Relaxed surfaces of Sc3ZrO6 (P21/m)

Miller indices refer to the conventional cell with roughly a = 8.6 Å, b = 3.1 Å, c = 8.8 Å, beta = 107.0°. A slab's termination, or an adsorbate's site, needn't be the most stable one. Unless it was free, the lattice is the bulk crystal's, which may come from another functional.

A (30-1) slab (36 O, 18 Sc and 6 Zr atoms), relaxed in RPBE:
60
Lattice="3.1671 0 0 0 25.3685 0 0 0 23.2943" pbc="T T F"
O 0.792 2.615 7.573
O 2.375 24.887 7.706
O 0.792 12.366 7.959
O 0.792 21.936 8.014
O 0.792 6.441 8.152
O 0.792 9.389 8.16
Sc 2.375 1.56 8.323
Sc 2.375 7.813 8.451
Sc 0.792 24.018 8.572
Sc 0.792 4.377 8.736
Zr 2.375 11.083 8.783
O 2.375 15.954 8.887
Sc 2.375 21.159 8.974
Zr 0.792 14.186 9.081
Sc 0.792 17.517 9.054
O 2.375 18.9 9.079
O 2.375 3.439 9.565
O 0.792 0.623 9.684
O 2.375 12.887 10.103
O 2.375 22.995 10.091
O 2.375 7.893 10.517
O 0.792 10.68 10.451
O 0.792 20.71 10.614
O 0.792 5.152 10.735
O 0.792 17.536 11.07
O 0.792 14.762 11.172
Sc 0.792 0.656 11.625
Sc 2.375 4.118 11.629
Sc 2.375 9.751 11.641
Zr 2.375 19.409 11.552
Sc 0.792 6.968 11.654
Sc 0.792 12.602 11.665
Sc 2.375 16.064 11.669
Zr 0.792 22.679 11.742
O 2.375 1.958 12.122
O 2.375 24.552 12.224
O 2.375 11.567 12.559
O 2.375 21.378 12.681
O 2.375 6.04 12.843
O 0.792 8.827 12.777
O 0.792 3.832 13.191
O 0.792 19.093 13.203
O 2.375 16.097 13.61
O 0.792 13.281 13.73
Zr 2.375 2.534 14.213
O 0.792 23.188 14.215
Sc 2.375 24.571 14.241
Sc 0.792 20.929 14.32
O 0.792 0.766 14.408
Zr 0.792 5.637 14.511
Sc 2.375 12.343 14.558
Sc 2.375 18.071 14.723
Sc 0.792 8.907 14.843
Sc 0.792 15.159 14.972
O 2.375 7.331 15.135
O 2.375 10.279 15.142
O 2.375 4.353 15.335
O 2.375 20.152 15.28
O 0.792 17.201 15.589
O 2.375 14.104 15.721

A (30-1) slab with C added as an adsorbate (1 C, 72 O, 36 Sc and 12 Zr atoms), relaxed in RPBE with the first 72 atoms held:
121
Lattice="6.3342 0 0 0 25.3685 0 0 0 23.2943" pbc="T T F"
O 0.792 2.615 6.323
O 3.959 2.615 6.323
O 2.375 24.887 6.456
O 5.542 24.887 6.456
O 0.792 12.366 6.709
O 3.959 12.366 6.709
O 0.792 21.936 6.764
O 3.959 21.936 6.764
O 0.792 6.441 6.902
O 3.959 6.441 6.902
O 0.792 9.389 6.91
O 3.959 9.389 6.91
Sc 2.375 1.56 7.073
Sc 5.542 1.56 7.073
Sc 2.375 7.813 7.201
Sc 5.542 7.813 7.201
Sc 0.792 24.018 7.322
Sc 3.959 24.018 7.322
Sc 0.792 4.377 7.486
Sc 3.959 4.377 7.486
Zr 2.375 11.083 7.533
Zr 5.542 11.083 7.533
O 2.375 15.954 7.637
O 5.542 15.954 7.637
Sc 2.375 21.159 7.724
Sc 5.542 21.159 7.724
Zr 0.792 14.186 7.831
Zr 3.959 14.186 7.831
Sc 0.792 17.517 7.804
Sc 3.959 17.517 7.804
O 2.375 18.9 7.829
O 5.542 18.9 7.829
O 2.375 3.439 8.315
O 5.542 3.439 8.315
O 0.792 0.623 8.434
O 3.959 0.623 8.434
O 2.375 22.995 8.841
O 5.542 22.995 8.841
O 2.375 12.887 8.853
O 5.542 12.887 8.853
O 0.792 10.68 9.201
O 3.959 10.68 9.201
O 2.375 7.893 9.267
O 5.542 7.893 9.267
O 0.792 20.71 9.364
O 3.959 20.71 9.364
O 0.792 5.152 9.485
O 3.959 5.152 9.485
O 0.792 17.536 9.82
O 3.959 17.536 9.82
O 0.792 14.762 9.922
O 3.959 14.762 9.922
Zr 2.375 19.409 10.302
Zr 5.542 19.409 10.302
Sc 0.792 0.656 10.375
Sc 3.959 0.656 10.375
Sc 2.375 4.118 10.379
Sc 5.542 4.118 10.379
Sc 0.792 6.968 10.404
Sc 3.959 6.968 10.404
Sc 2.375 9.751 10.391
Sc 5.542 9.751 10.391
Sc 0.792 12.602 10.415
Sc 3.959 12.602 10.415
Sc 2.375 16.064 10.419
Sc 5.542 16.064 10.419
Zr 0.792 22.679 10.492
Zr 3.959 22.679 10.492
O 2.375 1.958 10.872
O 5.542 1.958 10.872
O 2.375 24.552 10.974
O 5.542 24.552 10.974
O 2.379 11.567 11.314
O 5.547 11.565 11.315
O 2.375 21.376 11.425
O 5.542 21.377 11.424
O 0.728 8.832 11.519
O 3.892 8.845 11.526
O 2.45 6.085 11.617
O 5.54 6.12 11.574
O 0.833 3.8 11.929
O 0.789 19.1 11.95
O 3.957 19.099 11.95
O 4.04 3.807 11.976
O 2.361 16.123 12.36
O 5.528 16.123 12.36
O 0.768 13.323 12.461
O 3.938 13.321 12.462
O 3.96 23.172 12.947
Zr 2.315 2.463 12.958
Zr 5.57 2.542 12.976
O 0.796 23.176 12.963
Sc 2.389 24.548 12.977
Sc 5.538 24.571 12.981
O 3.977 0.698 13.068
O 0.778 0.769 13.133
Sc 0.787 20.94 13.071
Sc 3.954 20.934 13.068
Zr 4.338 5.627 13.341
Sc 2.322 12.398 13.305
Sc 5.49 12.388 13.308
Zr 1.272 5.474 13.452
Sc 2.36 18.088 13.474
Sc 5.528 18.089 13.473
Sc 0.451 8.997 13.595
Sc 3.589 9.039 13.597
Sc 0.769 15.193 13.718
Sc 3.938 15.193 13.718
O 1.944 10.388 13.889
O 5.111 10.382 13.9
O 1.758 7.514 13.958
O 4.884 7.497 13.959
O 2.37 20.164 14.029
O 5.537 20.164 14.029
O 5.794 4.495 14.094
O 0.777 17.223 14.342
O 3.945 17.223 14.341
C 2.621 4.263 14.37
O 2.351 14.139 14.467
O 5.519 14.137 14.467
O 3.42 3.177 14.631

A (30-1) slab with C added as an adsorbate (1 C, 72 O, 36 Sc and 12 Zr atoms), relaxed in RPBE with the first 72 atoms held:
121
Lattice="6.3342 0 0 0 25.3685 0 0 0 23.2943" pbc="T T F"
O 0.792 2.615 6.323
O 3.959 2.615 6.323
O 2.375 24.887 6.456
O 5.542 24.887 6.456
O 0.792 12.366 6.709
O 3.959 12.366 6.709
O 0.792 21.936 6.764
O 3.959 21.936 6.764
O 0.792 6.441 6.902
O 3.959 6.441 6.902
O 0.792 9.389 6.91
O 3.959 9.389 6.91
Sc 2.375 1.56 7.073
Sc 5.542 1.56 7.073
Sc 2.375 7.813 7.201
Sc 5.542 7.813 7.201
Sc 0.792 24.018 7.322
Sc 3.959 24.018 7.322
Sc 0.792 4.377 7.486
Sc 3.959 4.377 7.486
Zr 2.375 11.083 7.533
Zr 5.542 11.083 7.533
O 2.375 15.954 7.637
O 5.542 15.954 7.637
Sc 2.375 21.159 7.724
Sc 5.542 21.159 7.724
Zr 0.792 14.186 7.831
Zr 3.959 14.186 7.831
Sc 0.792 17.517 7.804
Sc 3.959 17.517 7.804
O 2.375 18.9 7.829
O 5.542 18.9 7.829
O 2.375 3.439 8.315
O 5.542 3.439 8.315
O 0.792 0.623 8.434
O 3.959 0.623 8.434
O 2.375 22.995 8.841
O 5.542 22.995 8.841
O 2.375 12.887 8.853
O 5.542 12.887 8.853
O 0.792 10.68 9.201
O 3.959 10.68 9.201
O 2.375 7.893 9.267
O 5.542 7.893 9.267
O 0.792 20.71 9.364
O 3.959 20.71 9.364
O 0.792 5.152 9.485
O 3.959 5.152 9.485
O 0.792 17.536 9.82
O 3.959 17.536 9.82
O 0.792 14.762 9.922
O 3.959 14.762 9.922
Zr 2.375 19.409 10.302
Zr 5.542 19.409 10.302
Sc 0.792 0.656 10.375
Sc 3.959 0.656 10.375
Sc 2.375 4.118 10.379
Sc 5.542 4.118 10.379
Sc 0.792 6.968 10.404
Sc 3.959 6.968 10.404
Sc 2.375 9.751 10.391
Sc 5.542 9.751 10.391
Sc 0.792 12.602 10.415
Sc 3.959 12.602 10.415
Sc 2.375 16.064 10.419
Sc 5.542 16.064 10.419
Zr 0.792 22.679 10.492
Zr 3.959 22.679 10.492
O 2.375 1.958 10.872
O 5.542 1.958 10.872
O 2.375 24.552 10.974
O 5.542 24.552 10.974
O 2.376 11.567 11.302
O 5.542 11.567 11.302
O 2.389 21.367 11.413
O 5.529 21.367 11.413
O 0.791 8.83 11.518
O 3.958 8.825 11.521
O 2.365 6.041 11.593
O 5.554 6.04 11.593
O 0.791 19.101 11.935
O 3.96 19.093 11.943
O 0.792 3.816 11.976
O 3.96 3.847 11.96
O 2.376 16.101 12.351
O 5.542 16.098 12.351
O 0.791 0.717 12.549
O 0.792 13.277 12.473
O 3.959 13.278 12.473
O 0.792 23.137 12.872
Zr 2.303 2.422 13.003
Zr 5.614 2.423 13.004
O 3.959 23.181 13.024
O 3.958 0.813 13.051
Sc 0.792 20.965 13.075
Sc 3.959 20.988 13.1
Sc 2.339 24.618 13.097
Sc 5.579 24.618 13.097
Zr 0.793 5.616 13.283
Zr 3.96 5.571 13.264
Sc 2.375 12.343 13.308
Sc 5.542 12.343 13.308
Sc 2.379 18.096 13.475
Sc 5.539 18.097 13.476
Sc 0.789 8.898 13.595
Sc 3.956 8.895 13.596
Sc 0.791 15.171 13.716
Sc 3.959 15.169 13.717
O 2.354 7.331 13.873
O 5.553 7.331 13.873
O 2.376 10.276 13.883
O 5.535 10.276 13.883
O 2.374 20.16 14.021
O 5.544 20.161 14.022
C 0.791 0.913 14.076
O 2.376 4.37 14.078
O 5.543 4.371 14.078
O 0.792 17.212 14.324
O 3.959 17.209 14.33
O 2.375 14.109 14.46
O 5.543 14.109 14.46

A (30-1) slab (72 O, 36 Sc and 12 Zr atoms), relaxed in RPBE with the first 72 atoms held:
120
Lattice="6.3342 0 0 0 25.3685 0 0 0 23.2943" pbc="T T F"
O 0.792 2.615 6.323
O 3.959 2.615 6.323
O 2.375 24.887 6.456
O 5.542 24.887 6.456
O 0.792 12.366 6.709
O 3.959 12.366 6.709
O 0.792 21.936 6.764
O 3.959 21.936 6.764
O 0.792 6.441 6.902
O 3.959 6.441 6.902
O 0.792 9.389 6.91
O 3.959 9.389 6.91
Sc 2.375 1.56 7.073
Sc 5.542 1.56 7.073
Sc 2.375 7.813 7.201
Sc 5.542 7.813 7.201
Sc 0.792 24.018 7.322
Sc 3.959 24.018 7.322
Sc 0.792 4.377 7.486
Sc 3.959 4.377 7.486
Zr 2.375 11.083 7.533
Zr 5.542 11.083 7.533
O 2.375 15.954 7.637
O 5.542 15.954 7.637
Sc 2.375 21.159 7.724
Sc 5.542 21.159 7.724
Zr 0.792 14.186 7.831
Zr 3.959 14.186 7.831
Sc 0.792 17.517 7.804
Sc 3.959 17.517 7.804
O 2.375 18.9 7.829
O 5.542 18.9 7.829
O 2.375 3.439 8.315
O 5.542 3.439 8.315
O 0.792 0.623 8.434
O 3.959 0.623 8.434
O 2.375 22.995 8.841
O 5.542 22.995 8.841
O 2.375 12.887 8.853
O 5.542 12.887 8.853
O 0.792 10.68 9.201
O 3.959 10.68 9.201
O 2.375 7.893 9.267
O 5.542 7.893 9.267
O 0.792 20.71 9.364
O 3.959 20.71 9.364
O 0.792 5.152 9.485
O 3.959 5.152 9.485
O 0.792 17.536 9.82
O 3.959 17.536 9.82
O 0.792 14.762 9.922
O 3.959 14.762 9.922
Zr 2.375 19.409 10.302
Zr 5.542 19.409 10.302
Sc 0.792 0.656 10.375
Sc 3.959 0.656 10.375
Sc 2.375 4.118 10.379
Sc 5.542 4.118 10.379
Sc 0.792 6.968 10.404
Sc 3.959 6.968 10.404
Sc 2.375 9.751 10.391
Sc 5.542 9.751 10.391
Sc 0.792 12.602 10.415
Sc 3.959 12.602 10.415
Sc 2.375 16.064 10.419
Sc 5.542 16.064 10.419
Zr 0.792 22.679 10.492
Zr 3.959 22.679 10.492
O 2.375 1.958 10.872
O 5.542 1.958 10.872
O 2.375 24.552 10.974
O 5.542 24.552 10.974
O 2.374 11.569 11.338
O 5.544 11.569 11.339
O 2.376 21.368 11.421
O 5.541 21.369 11.421
O 0.792 8.873 11.518
O 3.959 8.858 11.536
O 2.359 6.107 11.643
O 5.585 6.139 11.63
O 0.763 3.752 11.945
O 3.996 3.838 11.865
O 0.791 19.098 11.958
O 3.959 19.097 11.958
O 2.374 16.13 12.369
O 5.542 16.13 12.369
O 0.791 13.346 12.471
O 3.959 13.359 12.459
O 3.953 23.148 12.939
O 0.792 23.158 12.94
O 3.956 0.62 13.004
Zr 2.312 2.464 12.98
Zr 5.448 2.519 13.046
Sc 2.385 24.54 12.974
Sc 5.535 24.552 12.974
Sc 3.958 20.945 13.064
Sc 0.791 20.951 13.064
O 0.743 0.755 13.176
Zr 0.736 5.649 13.278
Sc 2.382 12.468 13.31
Sc 5.533 12.467 13.311
Zr 3.888 5.318 13.441
Sc 2.373 18.122 13.465
Sc 5.542 18.122 13.465
Sc 3.948 9.088 13.593
Sc 0.785 9.242 13.556
Sc 0.791 15.246 13.722
Sc 3.958 15.252 13.721
O 2.404 10.382 13.948
O 5.499 10.377 13.948
O 2.374 20.175 14.031
O 5.542 20.175 14.031
O 3.902 7.191 14.095
O 5.722 4.491 14.153
O 0.784 7.415 14.162
O 3.721 3.048 14.278
O 0.79 17.246 14.344
O 3.958 17.25 14.344
O 2.377 14.17 14.473
O 5.539 14.169 14.473

A (30-1) slab with Zr4O6 beyond the crystal's formula (54 O, 24 Sc and 12 Zr atoms), relaxed in r2SCAN:
90
Lattice="3.1171 0 0 0 25.0614 0 0 0 31.3245" pbc="T T F"
O 0.779 4.326 7.767
Zr 2.338 2.987 8.565
O 2.338 7.205 8.743
Zr 0.779 5.978 8.928
O 2.338 4.628 9.924
O 0.779 2.277 10.049
O 2.338 24.506 10.411
O 0.779 12.325 10.571
O 0.779 21.616 10.633
O 0.779 9.43 10.824
O 0.779 6.509 10.967
Sc 2.338 7.952 11.065
Sc 2.338 1.297 11.248
O 2.338 18.712 11.271
Sc 0.779 23.584 11.266
Zr 2.338 11.077 11.392
Sc 0.779 4.284 11.499
O 2.338 15.859 11.549
Sc 0.779 17.441 11.512
Sc 2.338 20.805 11.556
Zr 0.779 14.125 11.674
O 2.338 3.211 12.28
O 0.779 0.492 12.402
O 2.338 12.838 12.712
O 2.338 22.65 12.673
O 2.338 7.837 13.141
O 0.779 10.658 13.053
O 0.779 20.377 13.21
O 0.779 5.001 13.417
O 0.779 17.537 13.549
O 0.779 14.716 13.731
Sc 2.338 16.029 14.002
Sc 2.338 9.696 14.19
Sc 0.779 12.55 14.236
Sc 2.338 3.972 14.33
Sc 0.779 6.906 14.267
Zr 2.338 19.18 14.28
Sc 0.779 0.578 14.422
Zr 0.779 22.401 14.364
O 2.338 24.166 14.724
O 2.338 1.933 14.794
O 2.338 11.481 15.15
O 0.779 8.786 15.286
O 2.338 5.943 15.441
O 2.338 21.051 15.353
O 0.779 18.833 15.883
O 0.779 3.724 15.972
O 2.338 15.99 16.038
O 0.779 13.294 16.175
O 0.779 22.842 16.53
O 0.779 0.61 16.6
Sc 2.338 24.198 16.902
Zr 2.338 2.375 16.96
Zr 0.779 5.596 17.044
Sc 0.779 20.804 16.994
Sc 2.338 12.226 17.088
Sc 0.779 15.08 17.135
Sc 2.338 17.869 17.057
Sc 0.779 8.747 17.323
O 2.338 10.059 17.594
O 2.338 7.238 17.776
O 2.338 19.774 17.908
O 2.338 4.399 18.115
O 0.779 16.939 18.183
O 2.338 14.117 18.271
O 0.779 11.937 18.613
O 0.779 2.126 18.651
O 2.338 24.284 18.922
O 0.779 21.565 19.044
Zr 2.338 10.651 19.651
Sc 0.779 3.97 19.769
Sc 2.338 7.335 19.812
O 0.779 8.917 19.776
Sc 2.338 20.491 19.825
Zr 0.779 13.699 19.932
Sc 2.338 1.192 20.058
O 0.779 6.063 20.053
Sc 0.779 23.479 20.076
Sc 0.779 16.823 20.259
O 2.338 18.267 20.358
O 2.338 15.346 20.5
O 2.338 3.16 20.692
O 2.338 12.451 20.753
O 0.779 0.27 20.913
O 2.338 22.499 21.275
O 0.779 20.147 21.4
Zr 2.338 18.798 22.397
O 0.779 17.571 22.582
Zr 0.779 21.789 22.759
O 2.338 20.449 23.557

A (30-1) slab with Zr4O8 beyond the crystal's formula (44 O, 18 Sc and 10 Zr atoms), relaxed in r2SCAN:
72
Lattice="3.1171 0 0 0 25.0614 0 0 0 28.4906" pbc="T T F"
O 0.779 4.11 7.83
Zr 2.338 2.792 8.685
O 2.338 7.018 8.791
Zr 0.779 5.776 8.954
O 2.338 4.483 9.977
O 2.338 14.165 10.053
O 0.779 2.207 10.221
O 0.779 11.886 10.522
O 2.338 24.562 10.483
O 0.779 21.693 10.633
O 0.779 9.197 10.855
O 0.779 6.332 11.014
Sc 2.338 7.754 11.046
Zr 0.779 13.898 11.189
Sc 0.779 23.642 11.321
Sc 2.338 1.284 11.441
Zr 2.338 10.813 11.388
Sc 0.779 4.191 11.569
Sc 0.779 17.489 11.616
Sc 2.338 20.917 11.582
O 2.338 16.143 11.718
O 2.338 18.85 11.673
O 2.338 3.159 12.416
O 2.338 12.696 12.496
O 0.779 0.446 12.588
O 2.338 22.714 12.708
O 2.338 7.829 13.136
O 0.779 10.521 13.071
O 0.779 20.501 13.213
O 0.779 4.965 13.46
O 0.779 14.585 13.487
O 0.779 17.479 13.625
Sc 2.338 15.886 13.864
Sc 0.779 12.547 14.058
Zr 2.338 19.191 14.133
Sc 0.779 6.878 14.184
Sc 2.338 9.639 14.307
Sc 2.338 3.97 14.432
Zr 0.779 22.387 14.358
Sc 0.779 0.631 14.627
O 2.338 24.099 14.866
O 2.338 1.932 15.003
O 2.338 11.552 15.03
O 2.338 21.077 15.277
O 2.338 5.996 15.42
O 0.779 8.688 15.355
O 0.779 18.865 15.782
O 2.338 16.071 15.903
O 0.779 3.821 15.994
O 0.779 13.358 16.075
O 0.779 0.374 16.772
O 0.779 22.728 16.818
Sc 2.338 12.327 16.921
Sc 0.779 20.661 16.908
Sc 2.338 24.089 16.874
Sc 0.779 15.233 17.049
Zr 0.779 5.704 17.103
Sc 2.338 17.937 17.17
Zr 2.338 2.619 17.302
Sc 0.779 8.763 17.445
O 2.338 10.185 17.477
O 2.338 7.32 17.636
O 2.338 19.885 17.857
O 2.338 4.631 17.969
O 0.779 17.016 18.008
O 2.338 14.31 18.27
O 0.779 2.352 18.437
O 0.779 12.034 18.514
Zr 2.338 10.742 19.537
O 0.779 9.499 19.699
Zr 0.779 13.725 19.806
O 2.338 12.407 20.661

A (30-1) slab with Sc6O10 beyond the crystal's formula (46 O, 24 Sc and 6 Zr atoms), relaxed in r2SCAN:
76
Lattice="3.1171 0 0 0 25.0614 0 0 0 28.0201" pbc="T T F"
O 0.82 5.737 7.958
O 2.379 2.446 8.146
Sc 0.82 1.076 8.484
Sc 2.379 7.22 8.634
Sc 2.379 4.357 8.691
O 2.379 24.855 8.66
O 0.82 8.33 9.301
O 0.82 19.284 10.025
O 2.379 5.908 10.092
O 2.379 16.256 10.088
O 0.82 3.766 10.212
O 0.82 13.365 10.396
O 0.82 1.024 10.562
O 0.82 22.996 10.616
Sc 2.379 24.293 10.594
Sc 2.379 18.207 10.783
Sc 0.82 15.401 10.957
Sc 0.82 20.974 11.136
Zr 2.379 2.595 11.289
Sc 0.82 9.109 11.299
Sc 2.379 12.603 11.344
O 2.379 10.475 11.528
Zr 0.82 5.897 11.551
O 2.379 7.647 11.79
O 2.379 20.092 12.002
O 0.82 17.298 12.068
O 2.379 4.502 12.394
O 2.379 14.42 12.443
O 0.82 2.273 12.885
O 2.379 24.65 12.855
O 0.82 12.191 13
O 0.82 21.832 13.123
O 0.82 9.211 13.495
O 0.82 6.322 13.617
Zr 2.379 10.895 13.909
Sc 0.82 23.719 13.88
Sc 2.379 7.71 13.97
Sc 2.379 20.83 13.969
Sc 2.379 1.343 14.14
Sc 0.82 4.231 14.051
Zr 0.82 14.166 14.111
Sc 0.82 17.351 14.05
O 2.379 18.739 14.403
O 2.379 15.85 14.525
O 2.379 3.23 14.897
O 2.379 12.871 15.02
O 2.379 22.788 15.135
O 0.82 0.411 15.165
O 0.82 10.641 15.577
O 0.82 20.559 15.626
O 0.82 4.969 16.018
O 2.379 7.763 15.952
O 0.82 17.415 16.23
O 0.82 14.587 16.492
Zr 2.379 19.164 16.469
Sc 0.82 12.459 16.676
Sc 2.379 15.953 16.721
Zr 0.82 22.467 16.731
Sc 2.379 4.087 16.884
Sc 2.379 9.661 17.063
Sc 0.82 6.854 17.237
Sc 0.82 0.769 17.426
O 2.379 2.065 17.404
O 2.379 24.037 17.458
O 2.379 11.696 17.624
O 2.379 21.295 17.808
O 0.82 8.805 17.932
O 0.82 19.153 17.928
O 2.379 5.778 17.995
O 2.379 16.731 18.719
Sc 0.82 20.704 19.329
O 0.82 0.206 19.36
Sc 0.82 17.842 19.386
Sc 2.379 23.986 19.536
O 0.82 22.615 19.874
O 2.379 19.324 20.062

A (30-1) slab with Sc3ZrO4 beyond the crystal's formula (46 O, 24 Sc and 8 Zr atoms), relaxed in r2SCAN:
78
Lattice="3.1171 0 0 0 25.0614 0 0 0 25.9839" pbc="T T F"
O 2.338 24.675 7.709
O 0.779 2.649 7.769
O 0.779 21.744 7.882
O 0.779 9.201 8.248
O 0.779 6.317 8.375
Sc 2.338 1.545 8.49
Sc 0.779 23.785 8.534
Sc 2.338 7.67 8.581
Zr 2.338 10.888 8.818
O 2.338 15.816 8.793
Sc 0.779 17.364 8.788
O 2.338 18.718 8.817
Sc 2.338 20.945 8.795
Sc 0.779 4.289 8.946
Zr 0.779 13.903 8.882
O 0.779 0.591 9.733
O 2.338 3.363 9.789
O 2.338 12.711 9.996
O 2.338 22.725 9.951
O 0.779 20.456 10.408
O 0.779 10.52 10.501
O 2.338 7.744 10.645
O 0.779 17.395 10.786
O 0.779 5.029 10.979
O 0.779 14.574 10.964
Sc 2.338 15.869 11.164
Zr 2.338 19.197 11.33
Sc 0.779 12.466 11.544
Zr 0.779 22.467 11.613
Sc 0.779 0.619 11.725
Sc 2.338 9.643 11.661
Sc 2.338 4.003 11.819
Sc 0.779 6.864 11.786
O 2.338 24.185 12.023
O 2.338 1.962 12.209
O 2.338 11.467 12.525
O 2.338 21.06 12.494
O 0.779 8.737 12.8
O 2.338 5.96 13.024
O 0.779 18.815 12.959
O 2.338 16.039 13.183
O 0.779 3.716 13.49
O 0.779 13.309 13.459
O 0.779 22.814 13.775
O 0.779 0.59 13.961
Sc 2.338 17.912 14.198
Sc 0.779 20.773 14.165
Sc 0.779 15.133 14.323
Sc 2.338 24.157 14.259
Zr 2.338 2.309 14.371
Sc 2.338 12.31 14.44
Zr 0.779 5.578 14.654
Sc 0.779 8.906 14.819
O 2.338 10.201 15.02
O 2.338 19.746 15.005
O 2.338 7.38 15.198
O 0.779 17.032 15.338
O 2.338 14.256 15.483
O 2.338 4.32 15.576
O 0.779 2.051 16.033
O 0.779 12.065 15.988
O 0.779 21.412 16.195
O 2.338 24.185 16.251
Sc 2.338 20.487 17.038
Zr 2.338 10.873 17.102
Sc 0.779 3.831 17.189
O 0.779 6.057 17.167
Sc 2.338 7.412 17.196
O 0.779 8.959 17.19
Zr 0.779 13.887 17.166
Sc 0.779 17.106 17.403
Sc 2.338 0.991 17.45
Sc 0.779 23.231 17.494
O 2.338 18.459 17.609
O 2.338 15.574 17.735
O 2.338 3.031 18.102
O 2.338 22.127 18.215
O 0.779 0.101 18.275

A (30-1) slab with Sc10O16 beyond the crystal's formula (52 O, 28 Sc and 6 Zr atoms), relaxed in r2SCAN:
86
Lattice="3.1171 0 0 0 25.0614 0 0 0 28.8178" pbc="T T F"
O 0.779 2.362 7.718
O 2.338 24.44 7.678
O 0.779 21.584 7.947
Sc 2.338 1.252 8.454
Sc 0.779 23.579 8.544
Sc 0.779 3.907 8.925
Sc 2.338 20.83 8.903
Sc 0.779 17.334 9.006
O 2.338 16.092 9.136
O 2.338 18.779 9.109
O 0.779 0.394 9.709
O 2.338 3.081 9.77
O 2.338 22.642 10.006
O 2.338 7.778 10.575
O 0.779 10.783 10.56
O 0.779 20.434 10.568
O 0.779 4.977 10.743
O 0.779 17.377 11.019
O 0.779 14.381 11.18
Sc 2.338 15.666 11.154
Sc 2.338 9.724 11.303
Zr 2.338 19.114 11.435
Sc 0.779 6.968 11.487
Sc 0.779 0.596 11.714
Sc 0.779 12.418 11.748
Zr 0.779 22.414 11.656
Sc 2.338 4.025 11.755
O 2.338 24.147 12.031
O 2.338 1.93 12.162
O 0.779 8.799 12.585
O 2.338 11.514 12.596
O 2.338 21.063 12.579
O 2.338 5.891 12.853
O 0.779 18.816 13.09
O 2.338 16.002 13.34
O 0.779 3.688 13.378
O 0.779 13.254 13.729
O 0.779 22.822 13.799
O 0.779 0.594 13.925
Sc 0.779 20.768 14.22
Sc 2.338 24.148 14.238
Zr 2.338 2.333 14.299
Sc 0.779 15.151 14.449
Sc 2.338 17.883 14.369
Zr 0.779 5.64 14.518
Sc 0.779 8.886 14.579
Sc 2.338 12.266 14.598
O 2.338 7.379 14.892
O 2.338 10.212 15.019
O 2.338 19.781 15.089
O 2.338 4.285 15.439
O 0.779 17.032 15.477
O 2.338 14.218 15.728
O 0.779 2.081 15.964
O 0.779 11.972 16.239
O 0.779 21.52 16.222
O 2.338 24.235 16.233
O 0.779 6.043 16.656
O 0.779 8.887 16.787
Sc 0.779 3.948 17.063
Sc 2.338 7.377 17.103
Sc 2.338 20.616 17.07
Zr 2.338 10.62 17.162
Sc 2.338 1.005 17.331
Zr 0.779 13.92 17.383
Sc 0.779 23.31 17.515
O 2.338 18.653 17.638
Sc 0.779 17.368 17.664
O 2.338 15.657 17.799
O 2.338 2.996 18.075
O 0.779 0.195 18.243
O 2.338 12.6 18.25
O 2.338 22.251 18.257
O 0.779 10.392 18.811
O 0.779 4.892 19.048
O 2.338 7.578 19.108
O 0.779 14.255 19.709
O 0.779 16.942 19.682
Sc 2.338 15.701 19.812
Sc 2.338 4.066 19.893
Sc 0.779 12.205 19.915
Sc 2.338 9.455 20.273
Sc 0.779 6.721 20.364
O 2.338 11.45 20.871
O 2.338 5.611 21.1
O 0.779 8.594 21.139
